Relaxed structures: In0.875Al0.125As0.1875P0.75Sb0.0625/InAs on InAs(001)

Each layer is strained to the substrate's lattice, and an alloy is one quasirandom cell.

Bulk In0.875Al0.125As0.1875P0.75Sb0.0625, strained in its (001) plane (2 Al, 3 As, 14 In, 12 P and 1 Sb atoms), relaxed in r2SCAN+rVV10:
32
Lattice="8.6069 0 0 0 8.6069 0 0 0 11.3963" pbc="T T T"
In 4.339 4.327 0.706
In 4.329 8.582 0.706
In 8.575 4.45 0.831
In 8.58 8.451 0.83
P 6.428 4.326 2.188
P 6.437 8.585 2.218
As 2.182 4.426 2.259
As 2.167 8.482 2.295
In 6.476 2.176 3.591
In 6.451 6.432 3.626
In 2.127 2.17 3.656
Al 2.151 6.432 3.699
P 4.213 6.444 4.914
P 4.32 2.158 4.993
P 0.084 6.345 5.006
P 8.588 2.264 5.086
In 4.328 8.57 6.321
Al 0.009 4.321 6.381
In 4.292 4.337 6.356
In 8.582 8.593 6.36
P 2.064 4.328 7.701
P 6.541 4.339 7.668
As 2.173 8.591 7.804
P 6.434 8.576 7.761
In 6.359 2.177 9.09
In 2.265 2.225 9.164
In 6.464 6.432 9.192
In 2.137 6.392 9.258
P 4.323 6.439 10.637
P 4.328 2.17 10.67
Sb 8.599 2.15 10.712
P 8.581 6.447 10.66

A superlattice of the two layers (3 Al, 29 As, 45 In, 18 P and 1 Sb atoms), relaxed in r2SCAN:
96
Lattice="8.6069 0 0 0 8.6069 0 0 0 35.3651" pbc="T T T"
In 4.322 4.322 0.737
In 8.591 4.323 0.719
In 4.325 8.588 0.804
In 8.584 8.586 0.75
P 6.465 4.299 2.142
P 6.481 0.006 2.218
As 2.144 4.406 2.243
As 2.122 8.504 2.303
In 6.485 2.188 3.605
In 6.495 6.422 3.578
In 2.124 2.176 3.677
Al 2.119 6.428 3.674
P 4.223 6.442 4.852
P 4.324 2.161 4.998
P 0.085 6.342 5.015
P 8.588 2.268 5.108
In 4.295 4.353 6.34
In 4.332 8.554 6.303
Al 0.01 4.323 6.389
In 8.582 8.59 6.369
P 2.069 4.334 7.697
P 6.541 4.344 7.665
As 2.18 8.586 7.805
P 6.43 8.571 7.764
In 6.364 2.181 9.089
In 2.265 2.23 9.161
In 6.468 6.427 9.197
In 2.136 6.387 9.264
P 4.325 6.425 10.633
P 4.33 2.183 10.664
Sb 8.6 2.157 10.727
P 8.581 6.437 10.677
In 4.344 4.328 12.122
In 4.33 8.583 12.063
In 8.582 8.447 12.238
In 8.57 4.451 12.267
P 6.419 4.33 13.636
P 6.411 8.579 13.59
As 2.191 4.432 13.689
As 2.199 8.477 13.666
In 2.155 2.146 15.045
In 6.447 2.14 14.996
In 6.405 6.466 15.049
Al 2.186 6.459 15.109
P 0.091 6.464 16.34
P 4.313 2.147 16.445
P 8.593 2.144 16.424
P 4.2 6.458 16.426
In 0.013 4.326 17.808
In 4.287 4.307 17.848
In 0.015 8.585 17.821
In 4.285 8.602 17.854
As 6.464 4.32 19.333
As 6.463 8.59 19.339
As 2.14 0.004 19.377
As 2.139 4.298 19.368
In 6.461 2.152 20.847
In 2.142 2.153 20.894
In 2.148 6.453 20.885
In 6.457 6.454 20.879
As 4.314 2.152 22.389
As 8.592 2.151 22.405
As 4.304 6.454 22.402
As 8.604 6.454 22.408
In 4.307 0.002 23.923
In 8.602 0 23.929
In 4.307 4.3 23.922
In 8.601 4.303 23.928
As 2.152 0 25.447
As 2.152 4.303 25.444
As 6.453 4.305 25.454
As 6.453 8.605 25.456
In 2.15 2.153 26.969
In 6.456 2.153 26.976
In 2.151 6.453 26.974
In 6.454 6.453 26.982
As 0.002 2.155 28.498
As 4.3 2.154 28.491
As 0.001 6.452 28.505
As 4.301 6.452 28.505
In 0.001 0.003 30.021
In 4.301 0.007 30.017
In 0.002 4.3 30.034
In 4.3 4.297 30.026
As 2.154 0.006 31.544
As 6.452 0.015 31.537
As 2.156 4.298 31.561
As 6.45 4.288 31.552
In 6.446 6.462 33.041
In 2.154 2.144 33.087
In 6.452 2.145 33.096
In 2.159 6.463 33.068
As 0.005 2.142 34.609
As 4.296 2.134 34.629
As 4.316 6.474 34.587
As 8.594 6.464 34.557
